Relaxed surfaces of Mo2Sc17TaRuO36 (P1)

Miller indices refer to the conventional cell with roughly a = 9.2 Å, b = 9.2 Å, c = 8.7 Å, alpha = 90.0°, beta = 89.9°, gamma = 120.0°. A slab's termination, or an adsorbate's site, needn't be the most stable one. Unless it was free, the lattice is the bulk crystal's, which may come from another functional.

A (001) slab (4 Mo, 72 O, 2 Ru, 34 Sc and 2 Ta atoms, net moment 4 μB), relaxed in r2SCAN with the first 51 atoms held:
114
Lattice="9.1922 0 0 4.5947 8.0692 0 0 0 31.5207" pbc="T T F"
Sc 7.129 5.45 11.68
O 11.076 5.07 11.923
O 8.414 7.032 11.949
O 8.132 3.672 11.976
O 1.191 1.181 12.34
O 5.336 6.426 12.429
O 7.587 0.115 12.476
O 3.653 1.268 13.301
O 6.227 2.397 13.306
O 4.015 4.071 13.292
O 10.046 3.477 13.747
O 7.396 5.429 13.837
O 10.333 6.815 13.817
Sc 8.396 7.257 14.039
Sc 8.008 3.484 14.125
Sc 11.359 4.999 14.075
Mo 4.662 2.565 14.338
Sc 1.432 1.62 14.381
Sc 5.445 5.853 14.455
Sc 7.137 0.133 14.582
O 8.559 1.592 14.823
O 12.743 6.367 14.897
O 6.486 7.717 14.87
O 5.288 1.085 15.373
O 3.025 2.685 15.355
O 5.498 3.887 15.396
O 10.817 4.979 16.124
O 8.075 3.839 16.209
O 8.368 6.878 16.287
O 7.397 0.068 16.668
O 1.238 1.206 16.653
O 5.587 6.26 16.75
Mo 6.769 7.671 16.925
Sc 8.423 1.924 17.018
Sc 12.293 6.154 17.054
Ru 9.2 5.166 17.207
Sc 2.536 2.881 17.399
Sc 6.068 4.218 17.447
Sc 5.511 0.472 17.455
O 3.496 0.921 17.688
O 3.916 4.309 17.687
O 6.516 2.279 17.757
O 9.867 3.516 18.102
O 10.353 6.539 18.161
O 7.653 5.33 18.316
O 6.276 7.681 18.796
O 8.623 1.334 19.049
O 12.854 6.52 19.054
O 2.84 2.709 19.505
O 5.386 0.731 19.57
O 5.782 3.987 19.579
O 10.849 4.892 7.604
O 8.253 7.074 7.647
O 7.902 3.872 7.661
O 1.269 1.112 7.764
O 7.341 0.146 7.916
O 5.513 6.445 7.953
Sc 8.316 1.949 8.382
Sc 12.177 6.275 8.447
Mo 6.714 7.694 8.382
Ru 9.168 5.154 8.492
Sc 5.461 0.496 8.832
Sc 2.483 3.011 8.751
Sc 6.115 4.338 8.798
O 3.961 4.365 8.877
O 3.525 1.18 8.978
O 6.404 2.333 9.058
O 9.762 3.485 9.434
O 10.337 6.608 9.495
O 7.562 5.536 9.624
O 6.313 7.84 10.205
O 8.526 1.377 10.353
O 12.9 6.583 10.362
O 2.794 2.867 10.813
O 5.364 0.802 10.904
O 5.761 4.08 10.888
Sc 3.294 0.903 11.23
Sc 6.758 2.27 11.223
Sc 3.841 4.621 11.207
Ta 4.561 7.954 11.462
Sc 10.075 3.256 11.593
Sc 10.474 6.98 11.632
Sc 6.766 2.165 19.938
Sc 3.879 4.512 19.919
Sc 3.307 0.795 19.986
Ta 4.604 7.854 20.067
Sc 10.137 3.132 20.273
Sc 10.513 6.905 20.299
Sc 7.169 5.323 20.385
O 11.123 4.977 20.595
O 8.42 6.923 20.609
O 8.183 3.529 20.651
O 1.203 1.105 21.008
O 5.417 6.338 21.056
O 12.196 8.051 21.119
O 3.658 1.147 22.014
O 6.285 2.238 21.995
O 4.09 4.1 21.994
O 10.099 3.421 22.484
O 7.459 5.268 22.535
O 10.313 6.7 22.506
Sc 7.992 3.275 22.694
Sc 11.5 4.911 22.652
Sc 8.341 7.209 22.666
Sc 1.494 1.436 23.057
Sc 5.435 5.81 23.081
Sc 7.184 0.074 23.155
Mo 4.732 2.464 23.305
O 8.631 1.458 23.482
O 12.735 6.385 23.541
O 6.477 7.558 23.508
O 3.079 2.655 24.019
O 5.372 0.971 24.088
O 5.676 3.799 24.06

A (001) slab (4 Mo, 72 O, 2 Ru, 34 Sc and 2 Ta atoms, net moment 4 μB), relaxed in r2SCAN with the first 50 atoms held:
114
Lattice="9.1922 0 0 4.5947 8.0692 0 0 0 31.432" pbc="T T F"
O 3.458 1.029 11.846
O 3.878 4.417 11.844
O 6.477 2.387 11.914
O 9.828 3.624 12.259
O 10.315 6.647 12.319
O 7.615 5.438 12.474
O 6.238 7.79 12.953
O 8.585 1.442 13.207
O 12.815 6.629 13.211
O 5.348 0.839 13.728
O 2.801 2.817 13.663
O 5.744 4.095 13.737
Sc 3.254 0.86 14.044
Sc 6.764 2.286 14.034
Sc 3.812 4.623 14.009
Ta 4.564 7.958 14.247
Sc 10.072 3.237 14.389
Sc 10.513 7.003 14.423
Sc 7.129 5.45 14.512
O 8.132 3.672 14.808
O 11.076 5.07 14.755
O 8.414 7.032 14.781
O 1.191 1.181 15.172
O 7.587 0.115 15.308
O 5.336 6.426 15.261
O 3.653 1.268 16.133
O 6.227 2.397 16.138
O 4.015 4.071 16.124
O 10.046 3.477 16.579
O 10.333 6.815 16.649
O 7.396 5.429 16.669
Sc 11.359 4.999 16.907
Sc 8.396 7.257 16.871
Sc 8.008 3.484 16.957
Sc 1.432 1.62 17.213
Mo 4.662 2.565 17.17
Sc 5.445 5.853 17.287
Sc 7.137 0.133 17.414
O 8.559 1.592 17.655
O 12.743 6.367 17.729
O 6.486 7.717 17.702
O 5.288 1.085 18.205
O 3.025 2.685 18.187
O 5.498 3.887 18.228
O 8.075 3.839 19.041
O 10.817 4.979 18.956
O 8.368 6.878 19.12
O 7.397 0.068 19.5
O 1.238 1.206 19.485
O 5.587 6.26 19.582
O 3.959 4.142 7.397
O 3.477 1.355 7.507
O 6.211 2.411 7.486
O 9.92 3.631 7.882
O 10.34 6.826 7.928
O 7.415 5.631 7.994
Mo 4.582 2.673 8.218
Sc 7.926 3.666 8.374
Sc 11.294 5.068 8.353
Sc 8.486 7.418 8.402
Sc 1.419 1.845 8.66
Sc 7.021 0.234 8.801
Sc 5.533 5.896 8.816
O 8.496 1.667 8.91
O 12.778 6.473 8.965
O 6.439 7.873 9.043
O 5.173 0.983 9.464
O 2.959 2.893 9.496
O 5.538 3.941 9.497
O 10.815 5.126 10.316
O 8.085 3.935 10.374
O 8.319 6.952 10.48
O 7.368 0.169 10.812
O 1.184 1.372 10.808
O 5.55 6.322 10.884
Mo 6.726 7.818 11.096
Sc 8.384 2.028 11.192
Sc 12.316 6.264 11.216
Ru 9.166 5.287 11.404
Sc 2.511 2.999 11.543
Sc 5.46 0.588 11.574
Sc 5.999 4.304 11.586
Mo 6.751 7.672 19.769
Sc 8.441 1.899 19.871
Sc 12.296 6.182 19.902
Ru 9.197 5.148 20.033
Sc 5.516 0.502 20.309
Sc 2.587 2.869 20.271
Sc 6.052 4.197 20.323
O 3.509 0.93 20.508
O 3.925 4.355 20.544
O 6.552 2.274 20.604
O 9.897 3.527 20.922
O 10.303 6.536 20.959
O 7.648 5.256 21.167
O 6.292 7.642 21.567
O 8.685 1.36 21.876
O 12.755 6.609 21.883
O 5.374 0.764 22.42
O 2.912 2.707 22.352
O 5.76 3.894 22.479
Sc 3.239 0.654 22.653
Sc 6.922 2.12 22.709
Sc 3.848 4.665 22.651
Sc 10.111 3.103 23.006
Sc 10.542 6.847 23.025
Ta 4.588 7.858 23.1
Sc 7.206 5.305 23.187
O 11.08 4.91 23.408
O 8.503 6.878 23.416
O 8.192 3.572 23.571
O 1.356 1.043 23.731
O 5.311 6.195 23.76
O 7.547 0.131 23.943
